Relaxed structures from a DFT study of Zr on Al's site at the I2 stacking fault on (0001) in AlN (P63mc)

They can include metastable forms and reference structures, such as a clean host or a free molecule. Learned potentials proposed many of the starting structures, and made any amorphous part.

A guest at one site (Al119N120Zr, charge +1), relaxed in r2SCAN:
240
Lattice="9.3213 -5.3817 0 0 10.7633 0 -1.5536 -0.8969 24.9637" pbc="T T T"
N 4.662 -2.69 1.87
N 7.77 -2.691 1.87
N 0.001 0 1.872
N 3.108 0 1.872
N 6.215 0 1.87
N 1.554 2.691 1.872
N 4.66 2.69 1.87
N 7.768 2.691 1.87
N 0.001 5.382 1.87
N 3.107 5.382 1.87
N 6.215 5.381 1.87
N 1.554 8.074 1.87
Al 6.215 -3.588 2.457
Al 1.554 -0.897 2.461
Al 4.661 -0.897 2.459
Al 7.769 -0.897 2.457
Al 0.001 1.794 2.461
Al 3.108 1.794 2.461
Al 6.214 1.794 2.457
Al 1.554 4.485 2.459
Al 4.661 4.484 2.457
Al 7.768 4.485 2.459
Al 0.001 7.176 2.457
Al 3.108 7.176 2.457
N 6.216 -3.588 4.355
N 1.554 -0.896 4.361
N 4.662 -0.897 4.359
N 7.769 -0.898 4.355
N 0.001 1.794 4.361
N 3.107 1.794 4.361
N 6.214 1.794 4.355
N 1.554 4.485 4.359
N 4.66 4.484 4.355
N 7.768 4.485 4.359
N 0.001 7.177 4.355
N 3.107 7.177 4.355
Al 4.662 -2.693 4.939
Al 7.767 -2.69 4.942
Al -0.001 -0.001 4.944
Al 3.109 0 4.944
Al 6.217 0.001 4.939
Al 1.554 2.692 4.944
Al 4.662 2.691 4.942
Al 7.767 2.689 4.939
Al -0.001 5.384 4.939
Al 3.109 5.384 4.939
Al 6.212 5.382 4.939
Al 1.554 8.072 4.942
N 4.664 -2.696 6.838
N 7.769 -2.691 6.844
N 6.221 0 6.838
N 4.661 2.691 6.844
N 7.765 2.686 6.838
N -0.002 5.387 6.838
N 3.11 5.387 6.838
N 6.209 5.382 6.838
N 1.554 8.073 6.844
N -0.003 -0.002 6.85
N 3.111 -0.002 6.85
N 1.554 2.695 6.85
Al 6.216 -3.591 7.426
Al 1.554 -0.899 7.421
Al 4.675 -0.905 7.411
Al 7.772 -0.896 7.426
Al -0.002 1.795 7.421
Al 3.11 1.795 7.421
Al 6.213 1.791 7.426
Al 1.554 4.5 7.411
Al 4.657 4.485 7.426
Al 7.755 4.477 7.411
Al -0.002 7.179 7.426
Al 3.11 7.179 7.426
N 6.223 -3.596 9.331
N 1.554 -0.891 9.335
N 4.687 -0.912 9.309
N 7.779 -0.9 9.331
N 0.006 1.791 9.335
N 3.102 1.791 9.335
N 6.207 1.786 9.331
N 1.554 4.515 9.309
N 4.65 4.482 9.331
N 7.742 4.47 9.309
N -0.002 7.187 9.331
N 3.111 7.187 9.331
Al 4.673 -2.698 9.915
Al 7.769 -2.691 9.919
Al -0.035 -0.02 9.853
Al 3.144 -0.02 9.853
Al 6.227 -0.007 9.915
Al 1.554 2.733 9.853
Al 4.66 2.69 9.919
Al 7.756 2.684 9.915
Al 0 5.396 9.915
Al 3.108 5.396 9.915
Al 6.202 5.375 9.915
Al 1.554 8.074 9.919
N 4.686 -2.708 11.832
N 7.778 -2.696 11.839
N -0.122 -0.071 11.785
N 3.231 -0.071 11.785
N 6.242 -0.013 11.832
N 4.652 2.686 11.839
N 7.744 2.674 11.832
N 1.554 2.833 11.785
N -0.002 5.412 11.832
N 3.11 5.412 11.832
N 6.188 5.369 11.832
N 1.554 8.084 11.839
Al 7.702 -4.485 12.448
Al 3.141 -1.851 12.448
Al 6.222 -1.797 12.45
Zr 1.554 0.897 12.424
Al 4.728 0.897 12.448
Al 7.768 0.897 12.449
Al -0.033 3.646 12.448
Al 3.141 3.646 12.448
Al 6.208 3.584 12.45
Al 1.554 6.287 12.45
Al 4.661 6.279 12.449
Al -0.033 8.912 12.448
N 7.769 -4.483 14.353
N 3.107 -1.794 14.353
N 6.215 -1.793 14.356
N 4.661 0.898 14.353
N 7.769 0.897 14.356
N 0 3.588 14.353
N 3.109 3.588 14.353
N 6.215 3.588 14.356
N 1.554 6.279 14.356
N 4.662 6.279 14.356
N 0.002 8.969 14.353
N 1.554 0.897 14.485
Al 6.209 -3.585 14.977
Al 1.554 -0.939 15.019
Al 4.664 -0.898 14.976
Al 7.763 -0.892 14.977
Al -0.036 1.815 15.019
Al 3.144 1.815 15.019
Al 6.221 1.797 14.977
Al 1.554 4.488 14.976
Al 4.667 4.489 14.977
Al 7.766 4.484 14.976
Al 0 7.169 14.977
Al 3.109 7.169 14.977
N 6.215 -3.588 16.864
N 1.554 -0.908 16.889
N 4.66 -0.896 16.865
N 7.769 -0.896 16.865
N -0.009 1.8 16.889
N 3.118 1.8 16.889
N 6.216 1.794 16.864
N 1.555 4.484 16.865
N 4.662 4.486 16.864
N 7.77 4.486 16.865
N 0.001 7.176 16.864
N 3.108 7.176 16.865
Al 7.761 -4.487 17.482
Al 3.114 -1.799 17.482
Al 6.216 -1.794 17.471
Al 1.555 0.897 17.473
Al 4.669 0.895 17.482
Al 7.769 0.897 17.471
Al -0.001 3.596 17.482
Al 3.11 3.596 17.482
Al 6.215 3.588 17.471
Al 1.554 6.279 17.471
Al 4.662 6.279 17.471
Al -0.005 8.965 17.482
N 7.766 -4.486 19.367
N 3.111 -1.795 19.367
N 6.216 -1.794 19.36
N 1.555 0.897 19.362
N 4.664 0.896 19.367
N 7.769 0.897 19.36
N 0.001 3.591 19.367
N 3.108 3.591 19.367
N 6.215 3.588 19.36
N 1.555 6.28 19.36
N 4.662 6.279 19.36
N -0.002 8.969 19.367
Al 6.214 -3.587 19.966
Al 1.554 -0.897 19.964
Al 4.663 -0.898 19.968
Al 7.768 -0.896 19.966
Al 0.001 1.794 19.964
Al 3.108 1.794 19.964
Al 6.217 1.795 19.966
Al 1.554 4.487 19.968
Al 4.663 4.486 19.966
Al 7.767 4.484 19.968
Al 0.001 7.174 19.966
Al 3.108 7.174 19.966
N 6.215 -3.587 21.856
N 1.554 -0.897 21.855
N 4.662 -0.897 21.857
N 7.768 -0.896 21.856
N 0.001 1.794 21.855
N 3.108 1.794 21.855
N 6.216 1.795 21.856
N 1.554 4.486 21.857
N 4.662 4.485 21.856
N 7.768 4.485 21.857
N 0.001 7.175 21.856
N 3.108 7.175 21.856
Al 7.769 -4.484 22.453
Al 3.108 -1.794 22.453
Al 6.215 -1.794 22.454
Al 1.554 0.897 22.452
Al 4.662 0.897 22.453
Al 7.769 0.897 22.454
Al 0.001 3.588 22.453
Al 3.108 3.588 22.453
Al 6.215 3.588 22.454
Al 1.554 6.279 22.454
Al 4.662 6.279 22.454
Al 0.001 8.97 22.453
N 7.769 -4.485 24.346
N 3.107 -1.794 24.346
N 6.215 -1.794 24.347
N 1.554 0.897 24.345
N 4.661 0.897 24.346
N 7.769 0.897 24.346
N 0.001 3.588 24.346
N 3.108 3.588 24.346
N 6.215 3.588 24.347
N 1.554 6.279 24.347
N 4.662 6.279 24.346
N 0.001 8.97 24.346
Al 3.108 -3.587 24.939
Al 6.216 -3.588 24.939
Al -1.552 -0.897 24.939
Al 1.554 -0.897 24.939
Al 4.661 -0.897 24.938
Al 0.001 1.794 24.939
Al 3.107 1.794 24.938
Al 6.215 1.794 24.939
Al -1.552 4.485 24.939
Al 1.554 4.485 24.938
Al 4.661 4.485 24.939
Al 0.001 7.176 24.939

A guest at one site (Al119N120Zr, charge +1), relaxed in r2SCAN:
240
Lattice="9.3213 -5.3817 0 0 10.7633 0 -1.5536 -0.8969 24.9637" pbc="T T T"
N 4.661 -2.691 1.863
N 7.77 -2.692 1.872
N 0 0 1.877
N 3.105 -0.002 1.872
N 6.214 0 1.864
N 1.551 2.689 1.872
N 4.66 2.69 1.863
N 7.768 2.694 1.872
N 0 5.382 1.863
N 3.107 5.382 1.864
N 6.217 5.38 1.872
N 1.554 8.075 1.872
Al 6.213 -3.587 2.449
Al 4.662 -0.899 2.448
Al 7.768 -0.895 2.448
Al 3.108 1.794 2.449
Al 6.212 1.793 2.448
Al 1.553 4.487 2.448
Al 4.659 4.483 2.448
Al 0 7.174 2.449
Al 3.109 7.175 2.448
Al 1.552 -0.896 2.462
Al 0 1.792 2.462
Al 7.769 4.486 2.462
N 6.211 -3.586 4.349
N 4.663 -0.899 4.348
N 7.768 -0.894 4.348
N 3.11 1.795 4.349
N 6.211 1.793 4.348
N 1.553 4.488 4.348
N 4.658 4.482 4.348
N 0 7.172 4.349
N 3.11 7.174 4.348
N 1.55 -0.895 4.376
N 0 1.79 4.376
N 7.771 4.487 4.376
Al 4.659 -2.69 4.936
Al 7.758 -2.683 4.928
Al 3.118 0.005 4.928
Al 6.214 0 4.932
Al 1.563 2.698 4.928
Al 4.662 2.692 4.936
Al 7.766 2.678 4.928
Al 0 5.38 4.936
Al 3.107 5.382 4.932
Al 6.203 5.386 4.928
Al 1.555 8.06 4.928
Al 0 0 4.963
N 4.66 -2.691 6.84
N 7.753 -2.678 6.828
N 3.126 0.006 6.828
N 6.214 0 6.832
N 1.568 2.704 6.828
N 4.661 2.691 6.84
N 7.764 2.672 6.828
N 0 5.381 6.84
N 3.107 5.382 6.832
N 6.196 5.387 6.828
N 1.558 8.053 6.828
N 0 0 6.927
Al 6.211 -3.586 7.423
Al 1.605 -0.927 7.375
Al 4.673 -0.9 7.426
Al 7.764 -0.884 7.426
Al 3.11 1.796 7.423
Al 6.205 1.784 7.426
Al 0 1.853 7.375
Al 1.557 4.497 7.426
Al 4.648 4.482 7.426
Al 7.716 4.455 7.375
Al 0 7.172 7.423
Al 3.116 7.166 7.426
N 6.226 -3.595 9.331
N 1.693 -0.978 9.283
N 4.691 -0.909 9.329
N 7.763 -0.865 9.329
N 3.095 1.787 9.331
N 6.189 1.773 9.329
N 0 1.955 9.283
N 7.628 4.404 9.283
N 1.559 4.517 9.329
N 4.63 4.473 9.329
N 0 7.189 9.331
N 3.133 7.155 9.329
Al 4.667 -2.695 9.932
Al 7.732 -2.63 9.936
Zr 0 0 9.855
Al 3.178 0 9.936
Al 6.214 0 9.939
Al 7.733 2.629 9.936
Al 4.654 2.687 9.932
Al 1.589 2.752 9.936
Al 0 5.389 9.932
Al 3.107 5.382 9.939
Al 6.144 5.382 9.936
Al 1.589 8.011 9.936
N 4.661 -2.691 11.839
N 7.766 -2.69 11.839
N 3.109 0.001 11.839
N 6.214 0 11.845
N 1.556 2.692 11.839
N 4.661 2.691 11.839
N 7.768 2.688 11.839
N 0 5.382 11.839
N 3.107 5.381 11.845
N 6.212 5.383 11.839
N 1.553 8.07 11.839
N 0 0 11.931
Al 7.738 -4.468 12.494
Al 3.11 -1.796 12.46
Al 6.208 -1.791 12.464
Al 1.583 0.914 12.494
Al 4.667 0.9 12.464
Al 7.768 0.89 12.464
Al 0 3.591 12.46
Al 3.113 3.591 12.464
Al 6.211 3.586 12.46
Al 1.554 6.271 12.464
Al 4.655 6.282 12.464
Al 0 8.935 12.494
N 7.761 -4.481 14.378
N 3.106 -1.793 14.359
N 6.213 -1.794 14.363
N 1.56 0.901 14.378
N 4.661 0.898 14.363
N 7.769 0.895 14.363
N 0 3.586 14.359
N 3.109 3.587 14.363
N 6.216 3.588 14.359
N 1.553 6.277 14.363
N 4.66 6.28 14.363
N 0 8.961 14.378
Al 6.207 -3.584 14.988
Al 1.556 -0.899 14.986
Al 4.66 -0.896 14.979
Al 7.767 -0.899 14.979
Al 0 1.796 14.986
Al 3.115 1.798 14.988
Al 6.216 1.794 14.979
Al 1.554 4.483 14.979
Al 4.662 4.486 14.979
Al 7.766 4.483 14.986
Al 0 7.167 14.988
Al 3.105 7.176 14.979
N 6.212 -3.587 16.874
N 1.554 -0.897 16.872
N 4.66 -0.897 16.868
N 7.768 -0.898 16.868
N 0 1.794 16.872
N 3.109 1.795 16.874
N 6.215 1.794 16.868
N 1.554 4.484 16.868
N 4.661 4.485 16.868
N 7.767 4.484 16.872
N 0 7.173 16.874
N 3.106 7.176 16.868
Al 7.767 -4.484 17.473
Al 3.108 -1.794 17.472
Al 6.214 -1.793 17.473
Al 1.555 0.897 17.473
Al 4.662 0.897 17.473
Al 7.767 0.895 17.472
Al 0 3.588 17.472
Al 3.108 3.589 17.473
Al 6.214 3.587 17.472
Al 1.554 6.277 17.473
Al 4.659 6.278 17.472
Al 0 8.968 17.473
N 7.768 -4.485 19.363
N 3.108 -1.794 19.363
N 6.214 -1.794 19.363
N 1.554 0.897 19.363
N 4.661 0.897 19.363
N 7.767 0.896 19.363
N 0 3.588 19.363
N 3.107 3.588 19.363
N 6.214 3.587 19.363
N 1.554 6.278 19.363
N 4.66 6.278 19.363
N 0 8.969 19.363
Al 6.214 -3.588 19.96
Al 1.553 -0.897 19.961
Al 4.661 -0.897 19.961
Al 7.768 -0.897 19.962
Al 0 1.794 19.961
Al 3.107 1.794 19.961
Al 6.214 1.794 19.961
Al 1.554 4.484 19.961
Al 4.661 4.485 19.961
Al 7.768 4.484 19.961
Al 0 7.175 19.96
Al 3.107 7.175 19.962
N 6.214 -3.588 21.854
N 1.553 -0.897 21.854
N 4.661 -0.897 21.855
N 7.768 -0.897 21.855
N 0 1.793 21.854
N 3.107 1.794 21.855
N 6.215 1.794 21.855
N 1.554 4.484 21.855
N 4.661 4.485 21.855
N 7.768 4.484 21.854
N 0 7.176 21.854
N 3.107 7.175 21.855
Al 7.768 -4.486 22.448
Al 3.106 -1.794 22.447
Al 6.214 -1.795 22.447
Al 1.553 0.896 22.448
Al 4.661 0.897 22.447
Al 7.768 0.897 22.448
Al 0 3.587 22.447
Al 3.108 3.588 22.447
Al 6.215 3.588 22.449
Al 1.553 6.279 22.447
Al 4.661 6.278 22.448
Al -0.001 8.969 22.448
N 7.768 -4.486 24.345
N 3.106 -1.793 24.344
N 6.214 -1.795 24.344
N 1.552 0.896 24.345
N 4.662 0.897 24.344
N 7.768 0.898 24.345
N 0 3.586 24.344
N 3.108 3.588 24.344
N 6.215 3.588 24.346
N 1.552 6.279 24.344
N 4.662 6.278 24.345
N -0.001 8.97 24.345
Al 6.216 -3.589 24.934
Al 1.552 -0.898 24.934
Al 4.661 -0.897 24.93
Al 7.768 -0.897 24.93
Al -0.001 1.793 24.934
Al 3.107 1.794 24.93
Al 6.214 1.795 24.934
Al 1.554 4.485 24.93
Al 4.662 4.484 24.934
Al 7.768 4.485 24.937
Al 0 7.177 24.934
Al 3.107 7.175 24.93

A guest at one site (Al119N120Zr, charge +1), relaxed in r2SCAN:
240
Lattice="9.3213 -5.3817 0 0 10.7633 0 -1.5536 -0.8969 24.9637" pbc="T T T"
N 4.661 -2.691 1.874
N 7.768 -2.691 1.873
N 0 0 1.874
N 3.107 0 1.873
N 6.215 0 1.873
N 1.554 2.691 1.873
N 4.661 2.691 1.873
N 7.768 2.691 1.873
N 0 5.382 1.874
N 3.107 5.382 1.873
N 6.214 5.382 1.873
N 1.554 8.073 1.873
Al 6.215 -3.588 2.466
Al 1.554 -0.897 2.466
Al 4.661 -0.897 2.466
Al 7.768 -0.897 2.466
Al 0 1.794 2.466
Al 3.107 1.794 2.466
Al 6.215 1.794 2.466
Al 1.554 4.485 2.466
Al 4.661 4.485 2.466
Al 7.768 4.485 2.466
Al 0 7.176 2.466
Al 3.107 7.176 2.466
N 6.215 -3.588 4.36
N 1.554 -0.897 4.361
N 4.661 -0.897 4.361
N 7.769 -0.897 4.361
N 0 1.794 4.361
N 3.108 1.794 4.361
N 6.215 1.794 4.361
N 1.554 4.485 4.361
N 4.661 4.485 4.361
N 7.768 4.485 4.361
N 0 7.176 4.36
N 3.107 7.176 4.361
Al 4.662 -2.691 4.949
Al 7.768 -2.691 4.949
Al 0 0 4.949
Al 3.108 0 4.949
Al 6.215 0 4.949
Al 1.554 2.691 4.949
Al 4.661 2.691 4.949
Al 7.768 2.69 4.949
Al 0.001 5.382 4.949
Al 3.108 5.382 4.949
Al 6.214 5.382 4.949
Al 1.553 8.073 4.949
N 4.663 -2.69 6.846
N 7.768 -2.692 6.846
N -0.001 -0.001 6.848
N 3.108 0 6.847
N 6.216 -0.001 6.848
N 1.554 2.691 6.847
N 4.661 2.691 6.847
N 7.768 2.689 6.846
N 0.002 5.383 6.846
N 3.108 5.384 6.848
N 6.213 5.383 6.846
N 1.553 8.073 6.846
Al 6.215 -3.588 7.434
Al 1.553 -0.897 7.43
Al 4.662 -0.897 7.43
Al 7.772 -0.899 7.429
Al 0 1.793 7.43
Al 3.108 1.794 7.429
Al 6.215 1.794 7.43
Al 1.554 4.486 7.43
Al 4.661 4.485 7.43
Al 7.764 4.483 7.429
Al 0 7.176 7.434
Al 3.108 7.18 7.429
N 6.215 -3.588 9.337
N 1.552 -0.895 9.331
N 4.663 -0.895 9.331
N 7.777 -0.902 9.328
N 0.002 1.791 9.331
N 3.108 1.794 9.331
N 6.214 1.791 9.331
N 1.557 4.485 9.331
N 4.659 4.485 9.331
N 7.759 4.479 9.328
N 0.001 7.176 9.337
N 3.108 7.186 9.328
Al 4.662 -2.687 9.918
Al 7.772 -2.694 9.918
Al -0.011 -0.007 9.901
Al 3.108 -0.001 9.906
Al 6.226 -0.007 9.9
Al 1.553 2.691 9.906
Al 4.662 2.691 9.906
Al 7.765 2.688 9.918
Al 0.005 5.38 9.918
Al 3.108 5.395 9.9
Al 6.211 5.38 9.918
Al 1.553 8.077 9.918
N 4.663 -2.679 11.836
N 7.778 -2.698 11.836
N -0.024 -0.014 11.812
N 3.108 0.007 11.836
N 6.24 -0.014 11.812
N 1.56 2.687 11.836
N 4.656 2.687 11.836
N 7.76 2.683 11.836
N 0.012 5.378 11.836
N 3.108 5.41 11.812
N 6.204 5.378 11.836
N 1.552 8.084 11.836
Al 7.756 -4.492 12.431
Al 3.108 -1.791 12.437
Al 6.228 -1.801 12.431
Al 1.519 0.876 12.373
Al 4.697 0.876 12.373
Al 7.781 0.889 12.431
Al 0.004 3.586 12.437
Al 3.108 3.629 12.373
Al 6.212 3.586 12.437
Al 1.555 6.293 12.431
Al 4.661 6.293 12.431
Al -0.012 8.963 12.431
N 7.74 -4.499 14.347
N 6.241 -1.811 14.347
N 1.43 0.825 14.299
N 4.786 0.825 14.299
N 7.797 0.883 14.347
N 3.108 3.732 14.299
N 1.553 6.31 14.347
N 4.663 6.31 14.347
N -0.026 8.952 14.347
N 3.108 -1.779 14.358
N 0.014 3.58 14.358
N 6.202 3.58 14.358
Zr 3.108 1.794 14.935
Al 6.215 -3.588 14.963
Al 1.517 -0.952 14.963
Al 4.699 -0.952 14.963
Al 7.777 -0.902 14.964
Al -0.066 1.789 14.963
Al 6.281 1.789 14.963
Al 1.525 4.545 14.963
Al 4.69 4.545 14.963
Al 7.76 4.48 14.964
Al 0.001 7.176 14.963
Al 3.108 7.186 14.964
N 6.215 -3.588 16.859
N 1.551 -0.895 16.857
N 4.665 -0.895 16.857
N 7.772 -0.899 16.859
N 0.001 1.79 16.857
N 6.215 1.79 16.857
N 1.558 4.487 16.857
N 4.658 4.486 16.857
N 7.765 4.483 16.859
N 0.001 7.176 16.859
N 3.108 7.179 16.859
N 3.108 1.794 16.98
Al 7.761 -4.489 17.468
Al 3.108 -1.794 17.467
Al 6.222 -1.798 17.468
Al 1.516 0.875 17.515
Al 4.7 0.875 17.515
Al 7.776 0.893 17.468
Al 0.001 3.588 17.467
Al 3.108 3.632 17.515
Al 6.215 3.588 17.467
Al 1.554 6.287 17.468
Al 4.662 6.287 17.468
Al -0.006 8.965 17.468
N 7.768 -4.485 19.357
N 3.108 -1.792 19.357
N 6.215 -1.794 19.357
N 1.546 0.892 19.383
N 4.67 0.892 19.383
N 7.769 0.897 19.357
N 0.003 3.587 19.357
N 3.108 3.598 19.383
N 6.213 3.587 19.357
N 1.554 6.279 19.357
N 4.661 6.279 19.357
N 0 8.969 19.357
Al 6.215 -3.588 19.964
Al 1.553 -0.905 19.975
Al 4.663 -0.905 19.975
Al 7.769 -0.897 19.963
Al -0.007 1.797 19.975
Al 3.108 1.794 19.97
Al 6.223 1.797 19.975
Al 1.548 4.49 19.975
Al 4.668 4.49 19.975
Al 7.768 4.485 19.963
Al 0.001 7.176 19.964
Al 3.108 7.176 19.964
N 6.215 -3.588 21.852
N 1.554 -0.9 21.859
N 4.661 -0.9 21.859
N 7.768 -0.897 21.852
N -0.002 1.795 21.859
N 3.108 1.794 21.856
N 6.217 1.795 21.859
N 1.552 4.486 21.859
N 4.664 4.486 21.859
N 7.769 4.485 21.852
N 0.001 7.176 21.852
N 3.108 7.175 21.852
Al 7.767 -4.485 22.458
Al 3.108 -1.796 22.46
Al 6.216 -1.795 22.458
Al 1.553 0.897 22.458
Al 4.662 0.897 22.457
Al 7.77 0.896 22.458
Al -0.001 3.589 22.461
Al 3.108 3.589 22.457
Al 6.217 3.589 22.46
Al 1.554 6.28 22.458
Al 4.661 6.28 22.458
Al -0.001 8.968 22.458
N 7.768 -4.485 24.347
N 3.108 -1.794 24.349
N 6.215 -1.794 24.347
N 1.554 0.897 24.347
N 4.661 0.897 24.347
N 7.769 0.896 24.347
N 0 3.588 24.349
N 3.107 3.588 24.347
N 6.215 3.588 24.348
N 1.554 6.28 24.347
N 4.661 6.28 24.347
N 0 8.969 24.347
Al 3.107 -3.588 24.946
Al 6.215 -3.588 24.945
Al -1.553 -0.897 24.946
Al 1.554 -0.897 24.945
Al 4.662 -0.897 24.945
Al 0 1.794 24.945
Al 3.108 1.794 24.944
Al 6.215 1.794 24.944
Al -1.553 4.485 24.946
Al 1.554 4.485 24.944
Al 4.661 4.485 24.944
Al 0 7.176 24.945

A guest at one site (Al119N120Zr, charge +1), relaxed in r2SCAN:
240
Lattice="9.3213 -5.3817 0 0 10.7633 0 -1.5536 -0.8969 24.9637" pbc="T T T"
N 4.66 -2.695 1.856
N 7.766 -2.689 1.856
N -0.003 -0.002 1.856
N 3.107 0.003 1.883
N 6.217 -0.002 1.856
N 1.557 2.688 1.883
N 4.658 2.688 1.883
N 7.77 2.692 1.856
N -0.003 5.382 1.856
N 3.107 5.384 1.856
N 6.217 5.382 1.856
N 1.554 8.069 1.856
Al 6.214 -3.589 2.44
Al 1.544 -0.905 2.436
Al 4.671 -0.905 2.436
Al 7.769 -0.898 2.444
Al -0.011 1.788 2.436
Al 6.226 1.788 2.436
Al 1.552 4.496 2.436
Al 4.662 4.496 2.436
Al 7.767 4.483 2.444
Al 0 7.175 2.44
Al 3.107 7.176 2.444
Al 3.107 1.793 2.469
N 6.214 -3.589 4.339
N 1.539 -0.911 4.336
N 4.675 -0.911 4.336
N 7.768 -0.898 4.348
N -0.019 1.787 4.336
N 6.233 1.787 4.336
N 1.549 4.503 4.336
N 4.665 4.503 4.336
N 7.768 4.484 4.348
N 0 7.175 4.339
N 3.107 7.175 4.348
N 3.107 1.793 4.431
Al 4.665 -2.704 4.933
Al 7.755 -2.689 4.933
Al 3.107 -0.06 4.882
Al -0.002 -0.002 4.933
Al 6.217 -0.002 4.933
Al 1.503 2.719 4.882
Al 4.712 2.719 4.882
Al 7.781 2.693 4.933
Al -0.009 5.391 4.933
Al 3.107 5.384 4.933
Al 6.223 5.39 4.933
Al 1.55 8.059 4.933
N 4.666 -2.725 6.836
N 7.737 -2.679 6.836
N 3.107 -0.163 6.788
N 0.014 0.007 6.841
N 6.201 0.007 6.841
N 7.799 2.703 6.836
N 1.413 2.771 6.788
N 4.802 2.771 6.788
N -0.026 5.402 6.836
N 3.107 5.365 6.841
N 6.241 5.402 6.836
N 1.549 8.038 6.836
Al 6.214 -3.589 7.446
Al 1.522 -0.96 7.443
Al 4.692 -0.96 7.443
Al 7.76 -0.893 7.439
Al -0.07 1.797 7.443
Zr 3.107 1.793 7.36
Al 6.284 1.797 7.443
Al 1.515 4.542 7.443
Al 4.699 4.542 7.443
Al 7.776 4.489 7.439
Al 0 7.175 7.446
Al 3.107 7.165 7.439
N 6.215 -3.589 9.341
N 1.556 -0.901 9.336
N 4.659 -0.901 9.336
N 7.765 -0.896 9.335
N -0.001 1.797 9.336
N 6.216 1.797 9.336
N 1.55 4.484 9.336
N 4.665 4.484 9.336
N 7.771 4.486 9.335
N 0 7.175 9.34
N 3.107 7.171 9.335
N 3.107 1.793 9.422
Al 4.66 -2.7 9.948
Al 7.761 -2.686 9.948
Al 0 -0.001 9.945
Al 6.215 -0.001 9.945
Al 7.775 2.695 9.948
Al -0.008 5.384 9.948
Al 3.107 5.381 9.945
Al 6.223 5.384 9.948
Al 1.555 8.063 9.948
Al 3.107 -0.038 9.983
Al 1.522 2.708 9.983
Al 4.693 2.708 9.983
N 4.66 -2.693 11.848
N 7.767 -2.69 11.848
N 0.003 0.001 11.845
N 6.212 0.001 11.845
N 7.769 2.692 11.848
N -0.002 5.381 11.848
N 3.107 5.378 11.845
N 6.217 5.381 11.848
N 1.555 8.07 11.848
N 3.107 -0.008 11.866
N 1.548 2.694 11.866
N 4.667 2.694 11.866
Al 7.77 -4.484 12.465
Al 3.107 -1.804 12.475
Al 6.212 -1.794 12.465
Al 1.551 0.895 12.474
Al 4.664 0.895 12.474
Al 7.767 0.898 12.465
Al -0.008 3.592 12.475
Al 3.107 3.59 12.474
Al 6.223 3.592 12.475
Al 1.553 6.276 12.465
Al 4.662 6.276 12.465
Al 0.002 8.969 12.465
N 7.769 -4.485 14.365
N 3.108 -1.797 14.371
N 6.214 -1.794 14.365
N 1.554 0.896 14.371
N 4.661 0.896 14.371
N 7.767 0.897 14.365
N -0.002 3.589 14.371
N 3.108 3.587 14.371
N 6.217 3.588 14.372
N 1.554 6.277 14.365
N 4.661 6.277 14.365
N 0.001 8.969 14.365
Al 6.215 -3.588 14.978
Al 1.554 -0.899 14.982
Al 4.661 -0.899 14.982
Al 7.766 -0.896 14.981
Al 0 1.794 14.982
Al 3.107 1.793 14.983
Al 6.215 1.794 14.982
Al 1.553 4.484 14.982
Al 4.662 4.484 14.982
Al 7.771 4.485 14.981
Al 0 7.175 14.978
Al 3.107 7.172 14.981
N 6.215 -3.588 16.87
N 1.554 -0.898 16.872
N 4.661 -0.898 16.872
N 7.767 -0.897 16.871
N 0 1.793 16.872
N 3.107 1.793 16.872
N 6.215 1.793 16.872
N 1.554 4.484 16.872
N 4.661 4.484 16.872
N 7.769 4.485 16.871
N 0.001 7.175 16.87
N 3.108 7.174 16.871
Al 7.768 -4.485 17.469
Al 3.107 -1.795 17.469
Al 6.214 -1.795 17.469
Al 1.554 0.896 17.469
Al 4.661 0.896 17.469
Al 7.768 0.897 17.469
Al 0 3.587 17.469
Al 3.107 3.587 17.469
Al 6.215 3.588 17.469
Al 1.554 6.278 17.469
Al 4.662 6.278 17.469
Al 0.001 8.969 17.469
N 7.769 -4.485 19.362
N 3.107 -1.794 19.362
N 6.214 -1.795 19.363
N 1.554 0.896 19.363
N 4.661 0.896 19.363
N 7.768 0.896 19.362
N 0.001 3.587 19.362
N 3.107 3.587 19.363
N 6.215 3.587 19.363
N 1.554 6.278 19.363
N 4.661 6.278 19.362
N 0.001 8.969 19.362
Al 6.215 -3.589 19.955
Al 1.554 -0.897 19.956
Al 4.66 -0.897 19.956
Al 7.769 -0.898 19.955
Al 0.001 1.793 19.956
Al 3.107 1.793 19.956
Al 6.214 1.793 19.955
Al 1.554 4.483 19.956
Al 4.661 4.484 19.955
Al 7.769 4.485 19.956
Al 0 7.176 19.955
Al 3.108 7.176 19.955
N 6.216 -3.589 21.851
N 1.554 -0.896 21.853
N 4.66 -0.897 21.853
N 7.769 -0.898 21.851
N 0.001 1.793 21.853
N 3.106 1.793 21.853
N 6.213 1.793 21.851
N 1.554 4.483 21.853
N 4.66 4.484 21.851
N 7.769 4.485 21.853
N 0 7.176 21.851
N 3.108 7.176 21.851
Al 7.769 -4.485 22.442
Al 3.106 -1.794 22.442
Al 6.215 -1.794 22.438
Al 1.554 0.896 22.445
Al 4.66 0.897 22.442
Al 7.768 0.896 22.438
Al 0 3.586 22.442
Al 3.107 3.586 22.442
Al 6.215 3.587 22.437
Al 1.554 6.278 22.438
Al 4.661 6.278 22.438
Al 0.002 8.97 22.442
N 7.77 -4.484 24.343
N 3.105 -1.793 24.343
N 6.214 -1.794 24.335
N 1.554 0.896 24.348
N 4.659 0.898 24.343
N 7.768 0.896 24.335
N 0 3.584 24.343
N 3.108 3.584 24.343
N 6.215 3.587 24.334
N 1.554 6.277 24.335
N 4.661 6.278 24.335
N 0.003 8.97 24.343
Al 6.213 -3.587 24.92
Al 1.554 -0.896 24.934
Al 4.662 -0.898 24.921
Al 7.766 -0.897 24.92
Al 0.002 1.792 24.934
Al 3.106 1.792 24.934
Al 6.216 1.795 24.92
Al 1.554 4.486 24.921
Al 4.663 4.485 24.92
Al 7.767 4.483 24.921
Al 0.001 7.173 24.92
Al 3.107 7.173 24.92
